Relaxed structures from a DFT study of Hf(OtBu)4 adsorbed on bare Cu(111)

They can include metastable forms and reference structures, such as a clean host or a free molecule. Learned potentials proposed many of the starting structures, and made any amorphous part.

A slab (C16Cu108H36HfO4), relaxed in r2SCAN+rVV10 with the first 54 atoms held:
165
Lattice="13.0813 0 0 -6.5407 11.3288 0 0 0 30" pbc="T T F"
Cu 2.907 0 5
Cu 7.267 0 5
Cu 11.628 0 5
Cu 0.727 1.259 5
Cu 5.087 1.259 5
Cu 9.448 1.259 5
Cu -1.454 2.518 5
Cu 2.907 2.518 5
Cu 7.267 2.518 5
Cu 0.727 3.776 5
Cu 5.087 3.776 5
Cu 9.448 3.776 5
Cu -1.454 5.035 5
Cu 2.907 5.035 5
Cu 7.267 5.035 5
Cu -3.634 6.294 5
Cu 0.727 6.294 5
Cu 5.087 6.294 5
Cu -1.454 7.553 5
Cu 2.907 7.553 5
Cu 7.267 7.553 5
Cu -3.634 8.811 5
Cu 0.727 8.811 5
Cu 5.087 8.811 5
Cu -5.814 10.07 5
Cu -1.454 10.07 5
Cu 2.907 10.07 5
Cu 1.454 0 7.056
Cu 5.814 0 7.056
Cu 10.174 0 7.056
Cu -0.727 1.259 7.056
Cu 3.634 1.259 7.056
Cu 7.994 1.259 7.056
Cu 1.454 2.518 7.056
Cu 5.814 2.518 7.056
Cu 10.174 2.518 7.056
Cu -0.727 3.776 7.056
Cu 3.634 3.776 7.056
Cu 7.994 3.776 7.056
Cu -2.907 5.035 7.056
Cu 1.454 5.035 7.056
Cu 5.814 5.035 7.056
Cu -0.727 6.294 7.056
Cu 3.634 6.294 7.056
Cu 7.994 6.294 7.056
Cu -2.907 7.553 7.056
Cu 1.454 7.553 7.056
Cu 5.814 7.553 7.056
Cu -5.087 8.811 7.056
Cu -0.727 8.811 7.056
Cu 3.634 8.811 7.056
Cu -2.907 10.07 7.056
Cu 1.454 10.07 7.056
Cu 5.814 10.07 7.056
Cu 2.168 1.245 9.094
Cu 10.895 1.24 9.096
Cu 6.53 1.252 9.091
Cu -0.011 2.503 9.1
Cu 4.348 2.513 9.092
Cu 8.709 2.508 9.095
Cu 2.168 3.759 9.093
Cu 6.531 3.763 9.099
Cu 10.888 3.756 9.093
Cu -0.011 5.014 9.09
Cu 4.354 5.027 9.094
Cu 8.71 5.022 9.094
Cu -2.193 6.275 9.096
Cu 2.177 6.277 9.085
Cu 6.541 6.281 9.088
Cu -0.012 7.536 9.083
Cu -4.354 7.559 9.127
Cu 4.375 7.559 9.143
Cu -2.216 8.797 9.142
Cu 2.181 8.798 9.083
Cu 6.514 8.797 9.111
Cu -4.355 10.037 9.126
Cu 4.373 10.037 9.145
Cu -0.011 10.061 9.083
Cu -2.193 11.322 9.094
Cu 2.179 11.318 9.088
Cu 6.539 11.315 9.089
Cu 2.889 0.006 11.124
Cu 7.257 0 11.112
Cu 11.627 0.009 11.131
Cu 0.716 1.24 11.138
Cu 5.076 1.261 11.122
Cu 9.437 1.253 11.126
Cu 2.893 2.503 11.139
Cu 7.258 2.505 11.141
Cu 11.616 2.504 11.143
Cu 0.715 3.752 11.14
Cu 5.077 3.753 11.141
Cu 9.435 3.752 11.141
Cu -1.464 4.998 11.126
Cu 2.897 5 11.12
Cu 7.258 5.016 11.138
Cu 5.089 6.246 11.126
Cu 0.714 6.256 11.111
Cu 9.432 6.252 11.127
Cu -1.456 7.513 11.106
Cu 2.882 7.519 11.097
Cu 7.252 7.53 11.11
Cu 0.711 8.793 11.085
Cu -1.455 10.074 11.099
Cu 2.883 10.064 11.104
Cu 7.249 10.055 11.111
Cu -3.652 8.796 11.377
Cu 5.08 8.791 11.379
H -1.194 7.732 13.148
H 2.618 9.852 13.149
H 2.694 7.5 13.153
H -1.268 10.083 13.155
O -3.746 8.814 13.427
O 5.17 8.767 13.429
H 12.399 1.066 13.849
H 8.643 5.183 13.847
Hf 7.253 8.79 13.765
H 1.924 1.162 13.851
H 6.037 5.09 13.853
H 3.898 6.577 14.071
H -2.314 6.722 14.085
C 3.248 7.449 14.106
C -1.733 7.642 14.106
C 3.158 9.941 14.108
C -1.824 10.133 14.106
H 3.74 10.861 14.086
H -2.475 11.006 14.07
C 4.045 8.725 14.336
C -2.621 8.857 14.335
O 7.272 7.187 14.812
O -5.848 10.393 14.813
C 1.869 1.15 14.944
C 12.457 1.064 14.942
C 6.093 5.103 14.946
C 8.587 5.186 14.94
H 2.496 7.308 14.887
H -0.965 7.566 14.88
H 2.39 10.018 14.882
H -1.075 10.275 14.889
H 11.573 0.564 15.34
H 2.785 0.706 15.337
H -0.635 2.101 15.285
H 1.812 2.183 15.294
H 6.15 4.07 15.297
H 8.598 4.149 15.284
H 5.179 5.548 15.34
H 9.472 5.685 15.336
C 0.648 0.36 15.401
C 7.316 5.891 15.401
C 4.556 8.742 15.777
C -3.133 8.839 15.776
H -3.714 7.937 15.962
H 5.189 7.876 15.967
H 5.138 9.642 15.964
H -3.767 9.703 15.966
H 3.714 8.719 16.471
H -2.291 8.861 16.471
C 0.653 0.209 16.921
C 7.313 6.042 16.921
H 6.408 6.551 17.257
H 8.176 6.619 17.255
H -4.982 11.03 17.256
H 6.331 10.96 17.256
H 0.615 1.191 17.397
H 7.351 5.061 17.398

A slab (C16Cu108H36HfO4), relaxed in r2SCAN+rVV10 with the first 54 atoms held:
165
Lattice="13.0813 0 0 -6.5407 11.3288 0 0 0 30" pbc="T T F"
Cu 2.907 0 5
Cu 7.267 0 5
Cu 11.628 0 5
Cu 0.727 1.259 5
Cu 5.087 1.259 5
Cu 9.448 1.259 5
Cu -1.454 2.518 5
Cu 2.907 2.518 5
Cu 7.267 2.518 5
Cu 0.727 3.776 5
Cu 5.087 3.776 5
Cu 9.448 3.776 5
Cu -1.454 5.035 5
Cu 2.907 5.035 5
Cu 7.267 5.035 5
Cu -3.634 6.294 5
Cu 0.727 6.294 5
Cu 5.087 6.294 5
Cu -1.454 7.553 5
Cu 2.907 7.553 5
Cu 7.267 7.553 5
Cu -3.634 8.811 5
Cu 0.727 8.811 5
Cu 5.087 8.811 5
Cu -5.814 10.07 5
Cu -1.454 10.07 5
Cu 2.907 10.07 5
Cu 1.454 0 7.056
Cu 5.814 0 7.056
Cu 10.174 0 7.056
Cu -0.727 1.259 7.056
Cu 3.634 1.259 7.056
Cu 7.994 1.259 7.056
Cu 1.454 2.518 7.056
Cu 5.814 2.518 7.056
Cu 10.174 2.518 7.056
Cu -0.727 3.776 7.056
Cu 3.634 3.776 7.056
Cu 7.994 3.776 7.056
Cu -2.907 5.035 7.056
Cu 1.454 5.035 7.056
Cu 5.814 5.035 7.056
Cu -0.727 6.294 7.056
Cu 3.634 6.294 7.056
Cu 7.994 6.294 7.056
Cu -2.907 7.553 7.056
Cu 1.454 7.553 7.056
Cu 5.814 7.553 7.056
Cu -5.087 8.811 7.056
Cu -0.727 8.811 7.056
Cu 3.634 8.811 7.056
Cu -2.907 10.07 7.056
Cu 1.454 10.07 7.056
Cu 5.814 10.07 7.056
Cu 2.176 1.246 9.091
Cu 10.887 1.248 9.096
Cu 6.545 1.266 9.108
Cu -0.003 2.505 9.094
Cu 4.351 2.499 9.085
Cu 8.686 2.497 9.145
Cu 6.541 3.735 9.144
Cu 2.174 3.765 9.097
Cu 10.893 3.757 9.089
Cu -0.003 5.021 9.09
Cu 4.357 5.017 9.094
Cu 8.71 5.015 9.085
Cu -2.184 6.282 9.083
Cu 2.178 6.279 9.091
Cu 6.529 6.276 9.086
Cu -0.002 7.538 9.09
Cu 4.352 7.544 9.091
Cu 8.715 7.543 9.085
Cu -2.174 8.821 9.146
Cu 2.172 8.803 9.092
Cu 6.532 8.803 9.087
Cu -4.369 10.059 9.096
Cu -0.032 10.056 9.124
Cu 4.355 10.06 9.097
Cu -2.176 11.293 9.124
Cu 2.17 11.313 9.086
Cu 6.529 11.322 9.092
Cu 0.712 1.243 11.135
Cu 5.081 1.247 11.104
Cu 9.456 1.219 11.133
Cu 2.896 2.498 11.126
Cu 11.628 2.493 11.125
Cu 0.719 3.754 11.136
Cu 5.048 3.762 11.125
Cu 9.457 3.764 11.106
Cu -1.449 5.01 11.118
Cu 2.891 5.017 11.138
Cu 7.256 5.036 11.104
Cu 0.729 6.265 11.125
Cu 5.065 6.281 11.12
Cu 9.445 6.277 11.09
Cu -1.449 7.513 11.106
Cu 2.9 7.529 11.127
Cu 7.241 7.544 11.108
Cu -3.662 8.792 11.11
Cu 0.731 8.784 11.115
Cu 5.074 8.794 11.131
Cu 2.896 10.053 11.124
Cu 7.242 10.059 11.123
Cu -3.659 11.324 11.119
Cu 0.72 11.317 11.103
Cu 5.08 11.309 11.142
Cu 7.258 2.5 11.386
Cu -1.458 10.057 11.389
H -3.511 8.312 13.124
H 9.505 3.91 13.203
H 7.512 5.213 13.154
H -1.151 7.523 13.286
O 7.206 2.442 13.438
O -1.439 10.167 13.444
H 2.907 9.635 13.465
Hf 6.178 0.626 13.74
H 2.413 1.343 13.66
H 3.703 3.583 13.738
H -3.993 9.85 13.889
H 6.028 4.706 13.994
C -3.437 8.925 14.04
C 7.111 4.779 14.087
C 9.247 3.506 14.196
H 9.716 2.529 14.294
C -1.169 7.922 14.311
H 1.724 8.6 14.267
H 10.14 0.442 14.385
C 7.738 3.419 14.36
C -1.98 9.206 14.378
C 2.564 9.273 14.441
H -0.138 8.097 14.618
O 1.057 11.119 14.73
C 2.384 1.37 14.755
O 4.784 1.439 14.776
C 3.617 3.535 14.829
H -3.92 8.344 14.831
H 9.681 4.189 14.931
H 7.356 5.491 14.88
H 3.381 8.706 14.891
H -1.604 7.152 14.954
H 2.323 0.346 15.123
H 1.477 1.898 15.057
H 2.686 4.026 15.118
C 3.624 2.08 15.292
H 4.447 4.088 15.27
C 2.17 10.456 15.318
C 9.892 0.089 15.389
C 7.402 2.998 15.792
C -1.909 9.77 15.797
H 4.227 10.905 15.793
H 6.326 3.005 15.949
H -2.577 10.62 15.906
H 9.671 0.946 16.027
H 7.771 1.992 15.995
H -0.897 10.094 16.036
H 7.866 3.687 16.501
H -2.202 9 16.514
H 0.999 9.223 16.664
C 1.777 9.986 16.715
C 3.661 2.017 16.818
H 3.672 0.983 17.166
H 2.783 2.512 17.237
H 4.553 2.516 17.201
H 2.64 9.557 17.229
H 1.404 10.826 17.305

A slab (C16Cu108H36HfO4), relaxed in r2SCAN+rVV10 with the first 54 atoms held:
165
Lattice="13.0813 0 0 -6.5407 11.3288 0 0 0 30" pbc="T T F"
Cu 2.907 0 5
Cu 7.267 0 5
Cu 11.628 0 5
Cu 0.727 1.259 5
Cu 5.087 1.259 5
Cu 9.448 1.259 5
Cu -1.454 2.518 5
Cu 2.907 2.518 5
Cu 7.267 2.518 5
Cu 0.727 3.776 5
Cu 5.087 3.776 5
Cu 9.448 3.776 5
Cu -1.454 5.035 5
Cu 2.907 5.035 5
Cu 7.267 5.035 5
Cu -3.634 6.294 5
Cu 0.727 6.294 5
Cu 5.087 6.294 5
Cu -1.454 7.553 5
Cu 2.907 7.553 5
Cu 7.267 7.553 5
Cu -3.634 8.811 5
Cu 0.727 8.811 5
Cu 5.087 8.811 5
Cu -5.814 10.07 5
Cu -1.454 10.07 5
Cu 2.907 10.07 5
Cu 1.454 0 7.056
Cu 5.814 0 7.056
Cu 10.174 0 7.056
Cu -0.727 1.259 7.056
Cu 3.634 1.259 7.056
Cu 7.994 1.259 7.056
Cu 1.454 2.518 7.056
Cu 5.814 2.518 7.056
Cu 10.174 2.518 7.056
Cu -0.727 3.776 7.056
Cu 3.634 3.776 7.056
Cu 7.994 3.776 7.056
Cu -2.907 5.035 7.056
Cu 1.454 5.035 7.056
Cu 5.814 5.035 7.056
Cu -0.727 6.294 7.056
Cu 3.634 6.294 7.056
Cu 7.994 6.294 7.056
Cu -2.907 7.553 7.056
Cu 1.454 7.553 7.056
Cu 5.814 7.553 7.056
Cu -5.087 8.811 7.056
Cu -0.727 8.811 7.056
Cu 3.634 8.811 7.056
Cu -2.907 10.07 7.056
Cu 1.454 10.07 7.056
Cu 5.814 10.07 7.056
Cu 2.183 1.244 9.09
Cu 6.534 1.241 9.088
Cu 10.898 1.249 9.087
Cu -0.001 2.505 9.088
Cu 4.353 2.503 9.091
Cu 8.719 2.505 9.088
Cu -2.175 3.789 9.145
Cu 2.17 3.771 9.089
Cu 6.53 3.766 9.089
Cu 4.353 5.025 9.095
Cu 8.71 5.025 9.103
Cu -2.192 6.258 9.094
Cu 2.169 6.279 9.101
Cu 6.529 6.284 9.093
Cu 0.003 7.538 9.066
Cu 4.35 7.54 9.097
Cu 8.716 7.54 9.092
Cu -2.189 8.822 9.099
Cu 2.169 8.798 9.1
Cu 6.533 8.797 9.097
Cu -0.032 10.046 9.147
Cu -4.37 10.051 9.1
Cu 4.356 10.055 9.092
Cu -2.174 11.285 9.145
Cu 2.17 11.308 9.088
Cu 6.534 11.316 9.094
Cu -0.036 5.03 9.15
Cu -1.454 7.534 11.018
Cu 0.724 1.231 11.123
Cu 5.075 1.25 11.103
Cu 9.449 1.234 11.107
Cu 2.894 2.504 11.121
Cu 7.25 2.509 11.108
Cu 11.632 2.489 11.102
Cu 0.734 3.756 11.118
Cu 5.074 3.766 11.133
Cu 9.417 3.756 11.116
Cu 2.898 5.019 11.133
Cu 7.244 5.024 11.128
Cu 5.074 6.275 11.139
Cu 9.425 6.298 11.136
Cu 2.913 7.532 11.142
Cu 7.247 7.534 11.135
Cu -3.649 8.777 11.143
Cu 0.735 8.762 11.143
Cu 5.079 8.793 11.138
Cu 2.907 10.046 11.125
Cu 7.254 10.046 11.135
Cu -3.662 11.304 11.12
Cu 0.736 11.319 11.112
Cu 5.081 11.302 11.132
Cu 0.727 6.296 11.153
Cu -1.47 5.05 11.375
Cu -1.457 10.019 11.377
H 7.037 0.429 13.177
H 4.742 1.027 13.196
H -1.121 2.721 13.196
H 9.665 3.306 13.173
O -1.644 5.431 13.403
O -1.286 9.642 13.405
Hf -1.462 7.536 13.704
H -4.781 9.427 13.743
H 1.85 5.638 13.757
H 7.699 6.881 13.752
H 2.46 8.183 13.762
C 9.724 3.873 14.118
H 9.024 4.704 14.064
H 1.128 10.358 14.072
C 0.432 11.193 14.122
H 3.536 0.168 14.159
C 4.568 0.519 14.158
C -0.95 3.227 14.159
H 0.08 3.582 14.164
C -1.937 4.371 14.347
C -0.991 10.701 14.348
O 0.161 7.384 14.718
O -3.089 7.688 14.713
C 7.713 6.946 14.845
C -4.795 9.373 14.837
H 7.286 0.551 14.913
H 4.693 1.274 14.938
H -1.076 2.472 14.938
H 9.412 3.186 14.909
C 1.864 5.696 14.851
C 2.442 8.121 14.855
H 1.204 4.926 15.248
H 2.881 5.485 15.19
H 6.71 7.218 15.182
H 3.443 7.849 15.196
H 7.269 9.584 15.175
H -4.136 10.145 15.231
H 7.955 5.964 15.253
C 1.422 7.082 15.309
C -4.352 7.989 15.299
H 2.201 9.105 15.259
C -1.816 4.905 15.774
C -1.118 10.168 15.776
H -2.531 5.708 15.946
H -0.409 9.36 15.949
H -0.814 5.289 15.953
H -2.124 9.791 15.952
H -2.013 4.103 16.489
H -0.917 10.969 16.49
C 1.28 7.123 16.829
C -4.214 7.952 16.82
H 0.534 6.404 17.171
H -3.911 6.959 17.156
H 0.979 8.117 17.162
H -3.472 8.674 17.163
H 2.233 6.879 17.302
H 7.911 8.194 17.289

A slab (C16Cu108H36HfO4), relaxed in r2SCAN+rVV10 with the first 54 atoms held:
165
Lattice="13.0813 0 0 -6.5407 11.3288 0 0 0 30" pbc="T T F"
Cu 2.907 0 5
Cu 7.267 0 5
Cu 11.628 0 5
Cu 0.727 1.259 5
Cu 5.087 1.259 5
Cu 9.448 1.259 5
Cu -1.454 2.518 5
Cu 2.907 2.518 5
Cu 7.267 2.518 5
Cu 0.727 3.776 5
Cu 5.087 3.776 5
Cu 9.448 3.776 5
Cu -1.454 5.035 5
Cu 2.907 5.035 5
Cu 7.267 5.035 5
Cu -3.634 6.294 5
Cu 0.727 6.294 5
Cu 5.087 6.294 5
Cu -1.454 7.553 5
Cu 2.907 7.553 5
Cu 7.267 7.553 5
Cu -3.634 8.811 5
Cu 0.727 8.811 5
Cu 5.087 8.811 5
Cu -5.814 10.07 5
Cu -1.454 10.07 5
Cu 2.907 10.07 5
Cu 1.454 0 7.056
Cu 5.814 0 7.056
Cu 10.174 0 7.056
Cu -0.727 1.259 7.056
Cu 3.634 1.259 7.056
Cu 7.994 1.259 7.056
Cu 1.454 2.518 7.056
Cu 5.814 2.518 7.056
Cu 10.174 2.518 7.056
Cu -0.727 3.776 7.056
Cu 3.634 3.776 7.056
Cu 7.994 3.776 7.056
Cu -2.907 5.035 7.056
Cu 1.454 5.035 7.056
Cu 5.814 5.035 7.056
Cu -0.727 6.294 7.056
Cu 3.634 6.294 7.056
Cu 7.994 6.294 7.056
Cu -2.907 7.553 7.056
Cu 1.454 7.553 7.056
Cu 5.814 7.553 7.056
Cu -5.087 8.811 7.056
Cu -0.727 8.811 7.056
Cu 3.634 8.811 7.056
Cu -2.907 10.07 7.056
Cu 1.454 10.07 7.056
Cu 5.814 10.07 7.056
Cu 2.172 1.244 9.101
Cu 6.533 1.243 9.099
Cu 10.894 1.245 9.101
Cu -0.005 2.504 9.098
Cu 4.351 2.502 9.102
Cu 8.716 2.504 9.103
Cu 2.172 3.762 9.099
Cu 6.533 3.763 9.095
Cu 10.894 3.763 9.102
Cu -0.006 5.022 9.098
Cu 4.352 5.023 9.1
Cu 8.715 5.022 9.1
Cu -2.186 6.281 9.098
Cu 2.171 6.282 9.098
Cu 6.531 6.283 9.103
Cu -0.008 7.539 9.1
Cu 4.352 7.539 9.102
Cu 8.713 7.54 9.099
Cu -2.188 8.796 9.098
Cu 2.171 8.799 9.098
Cu 6.533 8.799 9.101
Cu -4.369 10.055 9.097
Cu -0.009 10.054 9.098
Cu 4.352 10.059 9.098
Cu -2.188 11.314 9.101
Cu 2.174 11.315 9.099
Cu 6.533 11.315 9.098
Cu 0.713 1.237 11.14
Cu 5.077 1.235 11.14
Cu 9.438 1.235 11.138
Cu 2.892 2.497 11.139
Cu 7.254 2.498 11.129
Cu 11.622 2.495 11.133
Cu 0.712 3.756 11.138
Cu 5.078 3.756 11.13
Cu 9.438 3.759 11.141
Cu -1.461 5.018 11.135
Cu 2.89 5.016 11.13
Cu 7.256 5.013 11.13
Cu 0.714 6.274 11.141
Cu 5.073 6.273 11.143
Cu 9.44 6.278 11.132
Cu -1.465 7.532 11.141
Cu 2.89 7.534 11.135
Cu 7.259 7.535 11.139
Cu -3.643 8.793 11.139
Cu 0.714 8.79 11.142
Cu 5.075 8.796 11.133
Cu -1.465 10.044 11.135
Cu 2.897 10.046 11.138
Cu 7.257 10.052 11.14
Cu -3.649 11.304 11.133
Cu 0.717 11.303 11.131
Cu 5.078 11.307 11.14
H 5.133 5.824 13.626
H 5.493 1.496 13.665
H 8.972 3.936 13.668
H 8.458 1.476 13.783
H 3.631 3.182 13.78
H 7.518 6.599 13.787
H 4.368 0.144 13.923
H 10.705 3.64 13.926
H 4.515 7.46 13.946
H 10.175 1.099 14.03
H 2.439 1.888 14.017
H 6.982 8.264 14.085
C 4.993 0.887 14.429
C 9.75 3.81 14.432
C 4.846 6.53 14.417
C 9.241 1.355 14.54
C 3.128 2.565 14.533
C 7.226 7.312 14.566
H 5.765 0.364 14.999
H 9.816 4.742 14.999
H 4.005 6.096 14.964
H 8.96 0.523 15.19
H 2.549 3.224 15.183
H 8.081 7.464 15.228
C 4.162 1.786 15.34
C 9.389 2.642 15.346
C 6.033 6.768 15.347
O 6.406 5.532 15.914
H 2.793 0.234 15.993
H 11.418 2.245 16.006
O 5.028 2.713 15.956
O 8.149 2.923 15.958
H 5.358 8.698 16.075
C 3.482 0.96 16.429
C 10.441 2.472 16.439
C 5.647 7.723 16.473
Hf 6.526 3.736 16.585
H 4.23 0.423 17.015
H 10.524 3.39 17.025
H 4.808 7.314 17.04
H 2.922 1.615 17.099
H 10.156 1.659 17.108
H 6.49 7.857 17.152
O 6.52 3.761 18.504
H 7.304 1.492 19.616
H 4.878 2.148 19.783
H 8.568 2.721 19.783
C 6.557 3.501 19.891
C 7.588 2.404 20.145
H 4.435 3.829 20.12
C 5.168 3.048 20.329
H 7.94 5.117 20.265
H 6.234 5.579 20.379
C 6.954 4.791 20.603
H 7.666 2.178 21.21
H 5.147 2.828 21.399
H 6.988 4.645 21.685

The free adsorbate (C16H36HfO4), relaxed in r2SCAN+rVV10:
57
C16H36HfO4
Hf -0.002 0.002 -0.248
C -0.23 2.161 3.109
C 0.05 2.668 1.697
C 1.323 3.508 1.667
C -1.137 3.465 1.164
O 0.247 1.549 0.859
H -0.384 2.991 3.801
H -1.124 1.535 3.112
H 0.61 1.561 3.464
H 2.17 2.915 2.018
H 1.226 4.388 2.305
H 1.53 3.837 0.648
H -0.943 3.786 0.139
H -1.324 4.349 1.778
H -2.035 2.845 1.166
C 3.718 0.443 -0.633
C 2.884 -0.082 -1.799
C 3.392 -1.445 -2.257
C 2.891 0.913 -2.956
O 1.549 -0.239 -1.362
H 3.692 -0.268 0.195
H 4.758 0.593 -0.927
H 3.312 1.395 -0.284
H 4.424 -1.381 -2.608
H 3.349 -2.157 -1.431
H 2.769 -1.823 -3.069
H 2.254 0.55 -3.764
H 2.506 1.879 -2.622
H 3.901 1.057 -3.344
C 1.151 -3.441 1.156
C -0.039 -2.659 1.705
C -1.309 -3.504 1.661
C 0.24 -2.178 3.125
O -0.242 -1.525 0.888
H 1.344 -4.335 1.753
H 0.957 -3.745 0.125
H 2.046 -2.816 1.166
H -1.515 -3.816 0.636
H -2.157 -2.921 2.022
H -1.208 -4.395 2.283
H 0.397 -3.02 3.802
H 1.133 -1.55 3.139
H -0.6 -1.587 3.492
C -3.729 -0.463 -0.632
C -2.896 0.074 -1.793
C -3.401 1.445 -2.233
C -2.908 -0.906 -2.962
O -1.56 0.222 -1.356
H -4.771 -0.607 -0.926
H -3.326 -1.42 -0.295
H -3.7 0.238 0.206
H -4.433 1.388 -2.583
H -2.778 1.831 -3.041
H -3.354 2.146 -1.398
H -3.919 -1.042 -3.35
H -2.526 -1.877 -2.64
H -2.272 -0.535 -3.767

A slab (C16Cu108H36HfO4), relaxed in rev-vdW-DF2 with the first 54 atoms held:
165
Lattice="13.2553 0 0 -6.6277 11.4794 0 0 0 30.399" pbc="T T F"
Cu 2.946 0 5.066
Cu 7.364 0 5.066
Cu 11.783 0 5.066
Cu 0.737 1.276 5.066
Cu 5.155 1.276 5.066
Cu 9.574 1.276 5.066
Cu -1.473 2.551 5.066
Cu 2.946 2.551 5.066
Cu 7.364 2.551 5.066
Cu 0.737 3.826 5.066
Cu 5.155 3.826 5.066
Cu 9.574 3.826 5.066
Cu -1.473 5.102 5.066
Cu 2.946 5.102 5.066
Cu 7.364 5.102 5.066
Cu -3.682 6.378 5.066
Cu 0.737 6.378 5.066
Cu 5.155 6.378 5.066
Cu -1.473 7.654 5.066
Cu 2.946 7.654 5.066
Cu 7.364 7.654 5.066
Cu -3.682 8.928 5.066
Cu 0.737 8.928 5.066
Cu 5.155 8.928 5.066
Cu -5.891 10.204 5.066
Cu -1.473 10.204 5.066
Cu 2.946 10.204 5.066
Cu 1.473 0 7.15
Cu 5.891 0 7.15
Cu 10.309 0 7.15
Cu -0.737 1.276 7.15
Cu 3.682 1.276 7.15
Cu 8.1 1.276 7.15
Cu 1.473 2.551 7.15
Cu 5.891 2.551 7.15
Cu 10.309 2.551 7.15
Cu -0.737 3.826 7.15
Cu 3.682 3.826 7.15
Cu 8.1 3.826 7.15
Cu -2.946 5.102 7.15
Cu 1.473 5.102 7.15
Cu 5.891 5.102 7.15
Cu -0.737 6.378 7.15
Cu 3.682 6.378 7.15
Cu 8.1 6.378 7.15
Cu -2.946 7.654 7.15
Cu 1.473 7.654 7.15
Cu 5.891 7.654 7.15
Cu -5.155 8.928 7.15
Cu -0.737 8.928 7.15
Cu 3.682 8.928 7.15
Cu -2.946 10.204 7.15
Cu 1.473 10.204 7.15
Cu 5.891 10.204 7.15
Cu 2.194 1.257 9.212
Cu 6.615 1.265 9.21
Cu 11.039 1.252 9.215
Cu -0.013 2.532 9.219
Cu 4.404 2.542 9.212
Cu 8.823 2.538 9.215
Cu 2.194 3.805 9.213
Cu 6.616 3.81 9.218
Cu 11.031 3.802 9.213
Cu -0.014 5.077 9.21
Cu 4.41 5.091 9.213
Cu 8.823 5.086 9.213
Cu -2.226 6.354 9.212
Cu 2.203 6.355 9.202
Cu 6.627 6.364 9.21
Cu -0.014 7.633 9.2
Cu 2.207 8.911 9.198
Cu 6.6 8.909 9.24
Cu -0.013 10.191 9.199
Cu -2.225 11.469 9.21
Cu 2.205 11.466 9.204
Cu 6.626 11.458 9.211
Cu -4.417 7.657 9.254
Cu 4.432 7.658 9.262
Cu -2.253 8.91 9.257
Cu -4.418 10.166 9.251
Cu 4.431 10.165 9.262
Cu -1.482 7.609 11.243
Cu 2.916 7.615 11.235
Cu 0.716 8.903 11.236
Cu -1.48 10.198 11.236
Cu 2.918 10.188 11.242
Cu 0.721 1.249 11.287
Cu 5.139 1.269 11.271
Cu 9.558 1.26 11.275
Cu 2.927 2.53 11.289
Cu 7.349 2.531 11.291
Cu 11.767 2.529 11.292
Cu 0.72 3.795 11.29
Cu 5.141 3.798 11.291
Cu 9.556 3.796 11.291
Cu -1.488 5.061 11.277
Cu 2.931 5.062 11.269
Cu 7.351 5.077 11.288
Cu 0.719 6.336 11.261
Cu 5.152 6.325 11.273
Cu 9.554 6.33 11.276
Cu 7.345 7.627 11.28
Cu 7.342 10.178 11.28
Cu -3.704 11.478 11.271
Cu 0.722 11.469 11.262
Cu 5.149 11.478 11.28
Cu -3.704 8.907 11.552
Cu 5.143 8.901 11.554
H 2.803 7.583 13.342
H -1.279 7.847 13.339
H 2.718 9.973 13.341
H -1.363 10.236 13.34
O -3.818 8.944 13.64
O 5.256 8.876 13.642
Hf 7.347 8.911 13.98
H 12.548 1.064 14.091
H 1.902 1.179 14.079
H 6.161 5.165 14.089
H 8.77 5.277 14.095
H 3.977 6.665 14.321
H -2.362 6.841 14.342
C 3.326 7.548 14.32
C -1.788 7.775 14.323
C 3.227 10.045 14.325
C -1.887 10.273 14.317
H 3.802 10.979 14.341
H -2.538 11.156 14.317
C 4.122 8.829 14.554
C -2.684 8.991 14.552
O 7.376 7.3 15.03
O -5.937 10.524 15.028
H 2.544 7.423 15.087
H -0.991 7.725 15.083
H 2.43 10.097 15.084
H -1.106 10.398 15.084
C 12.611 1.044 15.191
C 1.856 1.147 15.179
C 6.21 5.199 15.189
C 8.71 5.3 15.195
H 1.792 2.182 15.55
C 0.639 0.339 15.637
H 11.724 0.531 15.586
H 2.786 0.704 15.56
H -0.659 2.083 15.553
H 6.273 4.165 15.561
H 8.725 4.262 15.56
H 5.28 5.643 15.571
H 9.598 5.813 15.588
C 7.428 6.007 15.642
C 4.627 8.846 16.004
C -3.188 8.976 16.002
H 5.267 7.978 16.201
H -3.767 8.066 16.202
H -3.829 9.844 16.198
H 5.205 9.756 16.203
H 3.772 8.816 16.696
H -2.333 9.007 16.694
C 0.653 0.169 17.16
C 7.417 6.181 17.165
H 6.5 6.69 17.495
H 8.281 6.774 17.498
H -5.056 11.142 17.489
H 6.418 11.055 17.496
H 0.607 1.152 17.652
H 7.462 5.199 17.66
